Relaxed point defects in AgTaP4O13 (P212121)

Each is one defect in a periodic cell, named by the atoms that it adds and removes. Nearby atoms may have rearranged, and its site needn't be the most stable one. Unless it was free, the lattice is the bulk crystal's, which may come from another functional.

One interstitial H atom (Ag8HO104P32Ta8, charge +1), loosely relaxed in r2SCAN:
153
Lattice="7.0985 -8.304 0 -7.0985 -8.304 0 0 0 -17.4578" pbc="T T T"
O -3.568 -6.505 -17.303
O 3.513 -6.421 -17.282
Ag -1.337 -10.531 -17.11
Ag -1.628 -2.351 -16.88
O -3.046 -8.871 -16.467
O 4.107 -8.745 -16.39
P -2.965 -7.442 -16.158
P -0.483 -13.895 -16.142
O 2.762 -11.714 -16.095
P 4.105 -7.311 -16.101
P -0.489 -5.721 -16.064
O 0.549 -1.253 -16.073
O -1.46 -6.983 -16.029
O 2.777 -3.641 -15.997
O -1.059 -12.57 -15.939
O 0.579 -9.384 -15.925
O 5.595 -6.788 -15.93
O -1.185 -4.449 -15.894
O 0.726 -14.287 -15.317
O 0.616 -6.074 -15.093
O -3.678 -6.965 -14.908
O 3.351 -6.845 -14.87
P 2.804 -11.624 -14.635
P 2.824 -3.377 -14.56
P 0.705 -1.267 -14.606
P 0.719 -9.533 -14.469
O 1.745 -2.318 -14.053
O -2.975 -11.067 -14.006
O 4.07 -10.983 -14.031
O 1.644 -10.729 -14.007
O -5.933 -8.253 -13.961
O 2.614 -12.941 -13.857
O -0.573 -1.675 -13.863
O -0.584 -9.885 -13.739
O 1.29 -8.31 -13.733
Ta -5.213 -6.441 -13.743
O 2.516 -4.594 -13.661
Ta 1.871 -6.443 -13.583
O 0.508 -14.139 -12.556
Ta -1.89 -10.544 -12.488
Ta -1.871 -2.24 -12.549
O -1.133 -12.341 -12.356
O 4.59 -8.704 -12.42
O 0.498 -5.877 -12.37
O -1.198 -4.084 -12.429
O -2.61 -8.745 -12.342
O -4.208 -6.917 -12.168
O -1.839 -6.431 -12.17
O 5.297 -6.38 -12.177
O 2.957 -6.912 -12.065
P -0.689 -13.665 -11.713
P -0.78 -5.364 -11.681
P -2.897 -7.451 -11.551
P 4.307 -7.458 -11.553
O -3.373 -11.108 -11.288
O 3.802 -10.992 -11.247
O -0.579 -1.826 -11.1
O -0.691 -10.111 -10.946
O -0.456 -13.632 -10.264
O 1.505 -10.981 -10.309
O -5.897 -8.532 -10.203
O 1.111 -8.456 -10.215
O -0.648 -5.235 -10.224
O 1.486 -2.771 -10.214
P -4.127 -11.587 -10.059
P 2.982 -11.505 -10.072
P 0.502 -9.774 -10.069
O 4.451 -7.651 -10.111
O -2.834 -7.566 -10.097
P 0.52 -1.513 -10.104
O 3.005 -12.946 -9.84
O 3.002 -4.716 -9.774
Ag 1.466 -14.701 -9.083
Ag 1.334 -6.38 -9.054
O -3.522 -10.673 -8.899
O 3.481 -10.619 -8.845
O -0.169 -1.793 -8.696
O 0.001 -10.098 -8.59
Ag -2.008 -6.021 -8.371
Ag 5.064 -6.041 -8.414
O 6.612 -7.777 -7.603
P -2.93 -10.993 -7.466
O -0.446 -7.794 -7.517
P 4.082 -10.946 -7.411
P -0.52 -9.246 -7.362
P -0.577 -0.922 -7.44
O 0.795 -13.088 -7.271
O -2.219 -12.257 -7.336
O -4.032 -6.936 -7.278
O 0.602 -4.836 -7.276
O -2.32 -3.916 -7.299
O -2.034 -9.709 -7.209
O 5.026 -9.679 -7.175
O 2.962 -6.971 -7.249
O -4.126 -10.782 -6.539
O 2.922 -10.695 -6.46
O 0.267 -1.508 -6.306
O 0.228 -9.843 -6.176
P 0.701 -13.301 -5.831
P -4.257 -7.033 -5.832
P 2.737 -7.027 -5.802
P 0.591 -4.985 -5.824
O 1.64 -14.469 -5.28
O -0.66 -13.792 -5.278
O -4.593 -8.441 -5.31
O 1.541 -6.137 -5.273
O 2.41 -8.403 -5.207
O -0.737 -5.387 -5.151
Ta -5.321 -10.24 -5.099
O -3.087 -6.542 -4.961
O 3.922 -6.481 -4.962
O 1.058 -3.742 -5.024
O 1.104 -12.088 -4.944
Ta 1.739 -10.228 -4.949
Ta -1.756 -14.296 -3.779
O 5.906 -7.932 -3.786
O -4.032 -10.731 -3.742
O 3.142 -10.638 -3.669
O -0.986 -7.826 -3.678
Ta -1.761 -6.044 -3.659
O 0.689 -1.252 -3.6
O -2.334 -12.476 -3.532
O 0.65 -9.65 -3.459
O -1.72 -10.121 -3.446
O -2.497 -4.254 -3.289
O -1.581 -1.991 -3.196
P -0.619 -0.796 -3.009
P -2.8 -11.138 -2.923
P -0.651 -9.096 -2.856
P 4.25 -11.166 -2.755
O -0.164 -14.011 -2.597
O -0.29 -5.605 -2.396
O -3.046 -6.706 -2.233
O 4.244 -6.426 -2.174
O 2.067 -5.469 -1.571
O 2.057 -13.753 -1.499
O -2.993 -11.144 -1.467
O 6.646 -8.775 -1.52
O 2.372 -8.01 -1.495
P 0.517 -13.339 -1.411
O -0.697 -8.942 -1.403
O 0.392 -11.889 -1.285
O 3.999 -11.052 -1.315
H -6.608 -8.447 -1.288
O -5.07 -7.976 -1.309
P -4.207 -6.779 -1.266
P 3.024 -6.719 -1.309
P 0.568 -5.028 -1.277
O 0.478 -3.579 -1.08
Ag 1.92 -10.079 -0.338
O -0.023 -14.186 -0.185
Ag -4.87 -10.343 -0.227
O 0.199 -5.919 -0.024

One interstitial H atom (Ag8HO104P32Ta8, charge -1), loosely relaxed in r2SCAN:
153
Lattice="7.0985 -8.304 0 -7.0985 -8.304 0 0 0 -17.4578" pbc="T T T"
O 0.873 -13.807 -17.449
H -0.681 -15.281 -17.27
Ag -1.143 -10.758 -17.257
O 3.547 -6.53 -17.196
Ag -1.472 -2.307 -17.077
O -1.228 -12.905 -16.464
P -0.536 -14.218 -16.388
O 4.171 -8.868 -16.407
O -3.2 -8.765 -16.421
P -3.069 -7.325 -16.231
O 2.711 -11.607 -16.08
P -0.598 -5.662 -16.142
O -1.318 -4.394 -16.064
O 2.742 -3.474 -16.109
P 4.047 -7.467 -15.977
O -1.54 -6.933 -16.036
O 0.441 -9.378 -15.886
O 0.538 -1.203 -15.91
O 5.275 -6.762 -15.402
O 0.491 -14.473 -15.221
O -3.815 -6.707 -15.056
O 0.477 -5.916 -15.103
O 2.93 -7.261 -14.936
P 2.828 -3.394 -14.657
P 2.772 -11.518 -14.626
P 0.75 -1.278 -14.46
P 0.625 -9.487 -14.434
O -2.968 -11.13 -14.047
O 4.145 -11.141 -14.018
O 1.904 -10.322 -14.006
O 1.733 -2.436 -13.995
O 2.29 -12.772 -13.865
O 2.607 -4.72 -13.893
O -5.789 -8.311 -13.801
Ta -5.332 -6.375 -13.802
O -0.511 -10.23 -13.707
O -0.509 -1.678 -13.652
O 0.782 -8.177 -13.644
Ta 1.739 -6.45 -13.646
Ta -1.937 -10.634 -12.49
O -2.59 -8.788 -12.475
Ta -1.906 -2.309 -12.488
O 0.474 -14.189 -12.442
O 4.497 -8.803 -12.359
O -4.078 -6.805 -12.341
O 0.581 -5.691 -12.286
O -1.288 -4.147 -12.307
O -1.271 -12.454 -12.235
O 2.891 -6.974 -12.184
O -1.656 -6.574 -12.174
O 5.266 -6.518 -12.121
P -2.874 -7.485 -11.678
P -0.761 -13.775 -11.631
P 4.18 -7.524 -11.552
P -0.757 -5.409 -11.599
O -3.475 -11.055 -11.303
O 3.658 -11.093 -11.303
O -0.762 -10.156 -10.922
O -0.739 -1.937 -10.889
O 1.425 -11.043 -10.25
O -0.55 -13.753 -10.175
O -5.985 -8.61 -10.229
O 1.064 -8.511 -10.236
O -2.924 -7.641 -10.224
O 1.426 -2.844 -10.173
P -4.155 -11.584 -10.052
P 2.915 -11.555 -10.067
P 0.435 -9.816 -10.053
O 4.193 -7.667 -10.098
O -0.69 -5.339 -10.134
P 0.455 -1.591 -10.02
O 2.932 -12.986 -9.769
O 3.049 -4.717 -9.803
Ag 1.448 -14.819 -9.067
Ag 1.509 -6.506 -9.035
O -3.548 -10.663 -8.906
O 3.524 -10.637 -8.917
O -0.053 -10.098 -8.563
O -0.055 -1.833 -8.53
Ag -2.219 -6.061 -8.422
Ag 5.012 -5.984 -8.361
O 6.568 -7.767 -7.653
O -0.533 -7.74 -7.664
P -3.058 -10.895 -7.409
P 4.04 -10.921 -7.436
P -0.582 -9.175 -7.381
P -0.594 -0.895 -7.368
O 0.699 -13.229 -7.28
O 0.951 -4.868 -7.344
O -2.403 -3.909 -7.256
O -2.42 -12.186 -7.174
O -2.086 -9.652 -7.202
O 5.002 -9.677 -7.195
O -4.086 -7.119 -7.226
O 3.165 -7.067 -7.155
O 2.831 -10.6 -6.579
O -4.272 -10.526 -6.578
O 0.184 -9.66 -6.163
O 0.157 -1.367 -6.132
P 0.84 -4.989 -5.893
P 0.734 -13.305 -5.822
P -4.202 -7.037 -5.762
P 2.97 -7.038 -5.698
O -0.47 -5.578 -5.336
O 1.921 -14.21 -5.25
O 1.923 -5.945 -5.224
O -0.489 -13.911 -5.116
O 0.993 -11.978 -5.08
O 2.428 -8.354 -5.102
O -4.722 -8.319 -5.081
O 1.043 -3.684 -5.095
Ta -5.389 -10.161 -4.967
Ta 1.725 -10.178 -4.978
O -2.903 -6.665 -5.035
O 4.189 -6.66 -4.857
O -3.964 -10.78 -3.832
O 3.131 -10.809 -3.828
Ta -1.538 -6.059 -3.793
O -0.83 -7.87 -3.694
Ta -1.568 -14.36 -3.562
O -2.263 -4.25 -3.618
O -2.278 -12.528 -3.49
O -1.673 -10.146 -3.485
O 6.214 -7.885 -3.539
O 5.41 -10.174 -3.425
O 0.71 -9.705 -3.418
O 0.687 -1.45 -3.387
P -2.759 -11.172 -2.951
P 4.336 -11.245 -2.971
P -0.607 -9.144 -2.854
P -0.615 -0.888 -2.776
O -0.086 -5.568 -2.522
O -0.158 -13.904 -2.291
O -2.687 -6.596 -2.289
O 4.277 -6.495 -2.089
O 2.315 -13.76 -1.929
O -4.709 -8.006 -1.633
O 0.835 -11.747 -1.527
O 4.11 -11.289 -1.526
O -2.998 -11.102 -1.506
P -3.976 -6.75 -1.492
O 2.147 -5.482 -1.457
P 0.899 -13.208 -1.384
O -0.71 -9.003 -1.403
O 2.347 -8.023 -1.447
P 0.641 -5.028 -1.293
O -0.663 -0.786 -1.321
P 3.06 -6.768 -1.212
O 0.544 -3.588 -1.074
Ag -4.995 -10.069 -0.335
Ag 2.084 -10.071 -0.328
O 0.117 -5.926 -0.088
O -3.51 -6.426 -0.006

One interstitial H atom (Ag8HO104P32Ta8, atomic moments summing to 1 μB), loosely relaxed in r2SCAN:
153
Lattice="7.0985 -8.304 0 -7.0985 -8.304 0 0 0 -17.4578" pbc="T T T"
O -3.39 -6.536 -17.35
Ag -1.353 -10.559 -17.193
O 3.496 -6.516 -17.238
Ag -1.516 -2.377 -17.104
O -2.967 -8.885 -16.386
O 4.079 -8.821 -16.275
P -0.526 -13.924 -16.229
O -1.226 -12.649 -16.095
O 2.959 -11.739 -16.087
O 0.633 -9.555 -16.066
P -2.915 -7.444 -16.135
P 4.141 -7.375 -16.067
P -0.46 -5.721 -16.149
O 5.651 -6.891 -15.988
O -1.127 -4.434 -15.978
O 2.732 -3.48 -15.974
O 0.428 -1.403 -15.97
O -1.42 -6.97 -15.901
O 0.687 -14.157 -15.349
O 0.749 -6.026 -15.287
O -3.733 -6.928 -14.966
O 3.461 -6.814 -14.83
P 2.941 -11.629 -14.626
P 0.776 -9.597 -14.597
P 2.797 -3.306 -14.523
P 0.645 -1.268 -14.518
O 1.793 -10.678 -14.071
O -6.017 -8.17 -14.053
O 4.196 -11.047 -13.963
O 1.788 -2.21 -13.954
O 2.642 -12.932 -13.854
O -2.973 -11.103 -13.936
O -0.513 -10.014 -13.871
O 1.267 -8.297 -13.942
Ta -5.271 -6.392 -13.808
Ta 1.868 -6.441 -13.687
O 2.422 -4.564 -13.692
O -0.545 -1.617 -13.634
O 0.462 -14.071 -12.597
Ta -1.8 -10.489 -12.504
O -2.478 -8.627 -12.535
O 0.388 -6.071 -12.52
Ta -1.888 -2.282 -12.369
O -0.959 -4.04 -12.327
O -1.213 -12.334 -12.183
O 4.484 -8.772 -12.223
O -4.297 -6.984 -12.25
O 5.283 -6.434 -12.187
O 2.909 -6.896 -12.129
O -2.016 -6.236 -12.148
P -0.72 -13.704 -11.682
P -2.95 -7.438 -11.665
P -0.74 -5.413 -11.696
P 4.224 -7.429 -11.513
O 3.885 -11.326 -11.22
O -3.301 -10.802 -11.22
O -0.562 -9.9 -11.111
O -0.688 -1.81 -10.843
O -0.448 -13.82 -10.24
O 1.57 -11.487 -10.247
O -5.979 -8.45 -10.182
O -2.94 -7.661 -10.218
O -0.488 -5.467 -10.244
O 1.518 -2.671 -10.243
P -4.07 -11.415 -10.066
O 1.428 -8.544 -10.111
O 4.291 -7.455 -10.053
P 2.979 -11.785 -10.015
P 0.024 -8.977 -10.025
H -0.858 -7.914 -9.965
P 0.516 -1.461 -9.996
O 3.122 -4.561 -9.895
O -3.769 -4.902 -9.629
Ag 1.576 -14.65 -9.213
Ag 1.728 -6.399 -9.109
O 3.628 -10.799 -8.884
O -3.577 -10.572 -8.811
O -0.349 -9.796 -8.676
O 0.046 -1.772 -8.506
Ag -1.976 -14.235 -8.375
Ag -2.071 -5.975 -8.429
O 6.584 -7.749 -7.578
O 0.658 -13.259 -7.381
P 4.116 -10.987 -7.419
O -0.756 -7.65 -7.369
P -3.091 -10.939 -7.345
P -0.734 -9.116 -7.304
O -4.131 -7.138 -7.273
O 0.806 -4.917 -7.346
P -0.583 -0.884 -7.345
O -2.389 -12.214 -7.234
O 5.021 -9.681 -7.227
O 3.137 -6.996 -7.181
O -2.261 -3.922 -7.124
O -2.184 -9.682 -6.996
O -4.318 -10.724 -6.482
O 2.898 -10.694 -6.539
O 0.194 -9.74 -6.278
O 0.133 -1.405 -6.104
P 0.622 -13.368 -5.927
P 0.688 -5.036 -5.894
P -4.314 -7.107 -5.815
P 2.841 -7.07 -5.744
O 1.661 -14.414 -5.317
O -0.695 -13.877 -5.301
O 1.721 -6.068 -5.252
O -0.643 -5.571 -5.33
O 0.968 -12.074 -5.153
O 2.368 -8.431 -5.216
Ta 1.679 -10.262 -5.059
O -4.712 -8.436 -5.142
O 0.95 -3.756 -5.069
O -3.085 -6.607 -5.032
Ta 1.635 -1.938 -4.928
O 4.012 -6.666 -4.83
O 3.002 -10.838 -3.769
O -0.994 -7.898 -3.756
Ta -1.697 -6.079 -3.805
Ta -1.66 -14.36 -3.699
O -4.1 -10.838 -3.702
O 6.126 -7.877 -3.583
O -2.365 -4.251 -3.563
O -2.363 -12.544 -3.5
O -1.797 -10.169 -3.463
O 5.299 -10.166 -3.456
O 0.591 -9.751 -3.529
O 0.587 -1.443 -3.38
P 4.241 -11.23 -2.957
P -2.843 -11.211 -2.904
P -0.688 -9.16 -2.918
P -0.724 -0.881 -2.799
O -0.07 -13.832 -2.623
O -0.187 -5.632 -2.575
O -2.884 -6.582 -2.28
O 4.33 -6.454 -2.079
O 2.083 -5.607 -1.558
O 2.142 -13.856 -1.499
O 4.041 -11.239 -1.497
O -0.714 -8.984 -1.466
O 2.49 -8.128 -1.512
P 0.651 -13.342 -1.378
O -3.015 -11.182 -1.442
O -4.75 -8.1 -1.407
P 0.582 -5.118 -1.369
O 6.285 -9.081 -1.345
P -4.028 -6.833 -1.318
P 3.084 -6.812 -1.287
O 0.616 -11.905 -1.111
O 0.536 -3.679 -1.117
Ag -5.006 -10.212 -0.258
Ag 2.21 -10.157 -0.321
O 0.013 -14.24 -0.234
O 0.04 -6.017 -0.174

One interstitial Mg atom (Ag8MgO104P32Ta8, charge +2), loosely relaxed in r2SCAN:
153
Lattice="7.0985 -8.304 0 -7.0985 -8.304 0 0 0 -17.4578" pbc="T T T"
Ag -2.478 -10.65 -17.258
O -3.714 -6.666 -17.323
O 0.378 -5.792 -17.292
Mg 0.681 -10.851 -17.205
Ag -0.937 -2.267 -16.936
O 4.431 -8.298 -16.257
O -0.564 -12.169 -16.214
O -1.473 -4.346 -16.235
P -0.475 -13.649 -16.117
O 2.463 -11.28 -16.128
O -3.055 -8.818 -16.074
P -3.022 -7.357 -16.063
O -1.517 -6.868 -16.12
P 4.053 -6.886 -16.128
P -0.638 -5.542 -16.086
O 2.746 -3.361 -15.979
O 0.642 -0.87 -15.881
O 0.424 -9.415 -15.841
O -1.837 -14.268 -15.627
O 0.618 -14.184 -15.237
O 2.928 -6.562 -15.172
O -3.716 -6.684 -14.902
O 0.245 -5.644 -14.869
P 2.76 -11.312 -14.67
P -4.249 -11.454 -14.524
P 0.622 -9.36 -14.376
P 0.785 -1.009 -14.418
O 4.168 -10.899 -14.239
O 2.47 -12.648 -13.98
O -2.867 -11.069 -13.986
O -5.14 -10.267 -13.974
O 1.836 -10.27 -13.905
O 0.971 -7.985 -13.818
O -5.959 -8.002 -13.704
Ta -5.217 -6.188 -13.665
O 2.392 -4.359 -13.687
O -0.431 -1.64 -13.724
O -0.54 -9.897 -13.554
Ta 1.718 -6.183 -13.601
Ta 5.196 -10.521 -12.577
O 4.574 -8.678 -12.525
O -1.318 -4.094 -12.459
O 0.576 -13.872 -12.432
O 3.042 -6.79 -12.375
Ta -1.944 -10.498 -12.349
O -2.69 -8.688 -12.313
O -1.256 -12.313 -12.164
O -4.062 -6.644 -12.221
O 5.44 -6.432 -12.201
O 0.585 -5.645 -12.151
O -1.637 -6.522 -12.059
P 4.291 -7.411 -11.69
P -0.701 -13.628 -11.593
P -0.801 -5.264 -11.583
P -2.878 -7.369 -11.528
O 3.641 -10.963 -11.445
O -3.481 -11.027 -11.253
O -0.797 -1.874 -10.981
O -0.793 -10.05 -10.813
O 1.454 -10.901 -10.296
O -6.059 -8.568 -10.252
O 1.346 -2.808 -10.302
P 2.93 -11.478 -10.19
O 1.013 -8.386 -10.17
O 4.236 -7.587 -10.245
O -0.503 -13.697 -10.145
P -4.269 -11.603 -10.078
O -2.97 -7.482 -10.076
O -0.805 -5.018 -10.138
P 0.391 -1.559 -10.076
O 2.914 -12.921 -9.993
P 0.451 -9.719 -9.987
O 2.889 -4.745 -9.887
Ag -5.434 -6.547 -9.098
O 3.624 -10.649 -9.023
Ag 1.264 -6.353 -9.009
O -3.759 -10.738 -8.849
O -0.132 -1.873 -8.608
O 0.014 -10.088 -8.504
Ag 5.034 -6.168 -8.426
Ag -1.993 -5.998 -8.286
O 6.574 -7.868 -7.554
P 3.962 -10.953 -7.496
O -0.619 -7.823 -7.485
O -2.363 -12.343 -7.385
P -3.078 -11.075 -7.449
O 2.942 -7.238 -7.403
P -0.612 -1.009 -7.364
O 0.928 -13.361 -7.333
O -2.156 -9.796 -7.261
P -0.663 -9.272 -7.321
O 4.98 -9.777 -7.168
O -3.898 -7.207 -7.224
O -2.611 -3.978 -7.214
O 0.483 -4.997 -7.148
O 2.691 -10.536 -6.755
O -4.224 -10.858 -6.466
O 0.177 -1.593 -6.19
O 0.028 -9.837 -6.083
P 0.91 -13.448 -5.878
P 2.883 -7.168 -5.939
P -4.102 -7.216 -5.774
P 0.753 -5.142 -5.717
O 2.108 -5.904 -5.379
O -0.354 -14.098 -5.251
O 4.253 -6.94 -5.256
O -4.751 -8.494 -5.208
O 2.257 -8.38 -5.218
O -5.018 -6.034 -5.238
O 1.082 -12.119 -5.112
Ta 1.683 -10.264 -5.082
Ta 1.697 -2.013 -4.979
O -2.817 -7.021 -4.926
O -0.281 -5.979 -4.913
O 0.947 -3.834 -4.921
O 3.22 -10.855 -4.054
O -2.395 -12.7 -3.987
Ta -1.661 -14.523 -3.934
O -3.972 -10.832 -3.754
O -2.271 -4.436 -3.832
O 6.128 -8.007 -3.589
Ta -1.638 -6.295 -3.595
O -1.583 -2.09 -3.511
O -1.597 -10.453 -3.364
O 0.746 -9.814 -3.418
O 0.731 -1.445 -3.383
P 4.357 -11.425 -3.189
P -2.762 -11.496 -3.096
O -1.011 -8.102 -3.015
P -0.637 -1.009 -2.845
P -0.541 -9.517 -2.646
O -0.399 -13.823 -2.511
O 4.091 -6.568 -2.465
O -3.093 -6.391 -2.233
O -0.437 -5.636 -2.164
O 4.056 -11.53 -1.75
O -2.901 -11.834 -1.67
O 1.988 -5.575 -1.7
O -5.478 -6.493 -1.584
O -4.099 -8.585 -1.516
P 3.041 -6.719 -1.392
O -0.761 -0.895 -1.383
P 0.523 -13.701 -1.337
P -4.055 -7.131 -1.342
O -0.402 -9.817 -1.193
O 2.397 -8.028 -1.222
P 0.584 -5.045 -1.224
O 0.573 -3.585 -1.132
O 1.066 -12.368 -1.029
Ag 3.668 -9.818 -0.398
Ag -5.224 -10.157 -0.344
O -0.28 -14.307 -0.093
O 3.714 -6.174 -0.049

One interstitial Mg atom (Ag8MgO104P32Ta8), loosely relaxed in r2SCAN:
153
Lattice="7.0985 -8.304 0 -7.0985 -8.304 0 0 0 -17.4578" pbc="T T T"
O -3.509 -6.57 -17.23
O 3.677 -6.481 -17.223
Ag -1.441 -2.307 -17.224
Ag -1.49 -10.728 -17.113
O 4.143 -8.898 -16.509
O -3.257 -8.953 -16.295
P -0.423 -14.055 -16.186
O -1.347 -7.338 -16.176
P -0.413 -6.058 -16.174
O 2.849 -3.434 -16.152
O 2.687 -11.709 -16.096
P -2.932 -7.544 -16.121
P 4.247 -7.49 -16.134
O 5.762 -7.036 -15.961
O 0.418 -1.403 -16.006
O -1.103 -12.793 -15.904
O 0.529 -9.579 -15.917
O 0.896 -6.389 -15.533
O -1.172 -4.946 -15.542
O 0.86 -14.361 -15.429
O 3.562 -7.101 -14.838
O -3.361 -6.849 -14.819
P 2.834 -3.389 -14.694
P 2.773 -11.617 -14.642
P 0.69 -1.375 -14.561
P 0.67 -9.623 -14.458
O 4.122 -11.087 -14.088
O 1.616 -2.556 -14.069
O -3.042 -11.06 -14.004
O -5.704 -8.412 -14.048
Mg -2.378 -5.119 -14.021
O 2.614 -4.738 -13.986
O 2.734 -12.992 -13.886
O 1.622 -10.804 -13.939
O 1.29 -8.389 -13.787
Ta 1.983 -6.551 -13.754
Ta -5.241 -6.539 -13.764
O -0.617 -9.918 -13.691
O -0.548 -1.578 -13.676
O 0.442 -5.86 -12.726
O 0.452 -14.185 -12.639
Ta -1.955 -10.604 -12.465
Ta 5.168 -10.492 -12.462
O -1.296 -4.16 -12.534
O -1.156 -12.382 -12.361
O -2.67 -8.786 -12.287
O 4.44 -8.692 -12.326
O -1.87 -6.444 -12.325
O 5.247 -6.409 -12.172
O -4.239 -6.925 -12.103
O 2.867 -6.842 -12.044
P -0.702 -5.42 -11.824
P -0.705 -13.713 -11.74
P -2.919 -7.466 -11.55
P 4.199 -7.404 -11.502
O -3.443 -11.199 -11.283
O 3.673 -11.109 -11.294
O -0.779 -10.183 -10.894
O -0.707 -1.924 -10.918
O -0.487 -5.365 -10.383
O -0.425 -13.701 -10.3
O 1.41 -11.096 -10.266
O -5.93 -8.617 -10.268
O 1.097 -8.563 -10.289
O 1.435 -2.853 -10.187
P 2.912 -11.562 -10.054
P 0.443 -9.849 -10.06
O -2.71 -7.469 -10.108
O 4.322 -7.542 -10.052
P -4.157 -11.617 -10.01
P 0.489 -1.586 -10.042
O 2.992 -12.988 -9.747
O 3.019 -4.728 -9.654
Ag 1.511 -14.819 -9.063
Ag 1.494 -6.542 -9.063
O -3.567 -10.63 -8.913
O 3.437 -10.599 -8.9
O -0.028 -10.085 -8.556
O -0.053 -1.794 -8.563
Ag -2.026 -14.203 -8.358
Ag -2.012 -5.875 -8.367
O -0.504 -16.012 -7.742
O -0.516 -7.709 -7.712
O 0.768 -13.166 -7.37
P -3.057 -10.855 -7.416
P 4.016 -10.832 -7.431
P -0.596 -9.137 -7.411
O 0.702 -4.884 -7.399
P -0.615 -0.828 -7.432
O 4.967 -9.563 -7.282
O -2.382 -3.798 -7.255
O -2.379 -12.13 -7.198
O -2.107 -9.592 -7.244
O 3.051 -7.064 -7.175
O -3.98 -6.998 -7.16
O -4.273 -10.532 -6.568
O 2.844 -10.525 -6.518
O 0.132 -9.607 -6.165
O 0.1 -1.306 -6.181
P 0.693 -13.267 -5.915
P 0.651 -4.966 -5.941
P -4.244 -6.998 -5.715
P 2.813 -7.004 -5.728
O 1.774 -14.24 -5.256
O -0.621 -13.833 -5.334
O 1.716 -5.955 -5.288
O -0.658 -5.509 -5.329
O 0.935 -3.654 -5.179
O 0.947 -11.959 -5.137
O -4.769 -8.324 -5.132
O 2.341 -8.315 -5.067
Ta -5.472 -10.144 -5.007
Ta 1.636 -10.144 -4.964
O 4.016 -6.529 -4.892
O -3.05 -6.613 -4.822
O -4.115 -10.796 -3.789
Ta -1.652 -14.235 -3.747
O 2.979 -10.779 -3.728
Ta -1.623 -5.945 -3.71
O -2.243 -12.371 -3.612
O 6.104 -7.765 -3.644
O -2.31 -4.116 -3.571
O -0.881 -7.738 -3.526
O 0.548 -1.378 -3.466
O 5.238 -10.011 -3.42
O -1.894 -9.935 -3.449
O 0.542 -9.723 -3.42
P -2.849 -11.106 -2.977
P 4.241 -11.133 -2.93
P -0.711 -9.083 -2.794
P 6.382 -9.056 -2.848
O -0.05 -13.776 -2.627
O -0.025 -5.375 -2.607
O -2.739 -6.312 -2.076
O 4.262 -6.252 -2.139
O -4.603 -7.997 -1.602
O -3.047 -11.172 -1.522
O 4.053 -11.183 -1.471
O 2.419 -7.909 -1.496
O 2.144 -13.776 -1.432
P 0.625 -13.312 -1.351
O 6.385 -8.911 -1.395
O -0.753 -9.035 -1.332
P -3.976 -6.714 -1.301
O 2.102 -5.391 -1.284
P 0.591 -4.935 -1.299
P 3.099 -6.64 -1.244
O 0.543 -11.886 -1.037
O 0.477 -3.521 -0.94
Ag -5.025 -10.058 -0.412
Ag 2.018 -10.025 -0.395
O -0.02 -14.26 -0.252
O -0.159 -5.871 -0.24
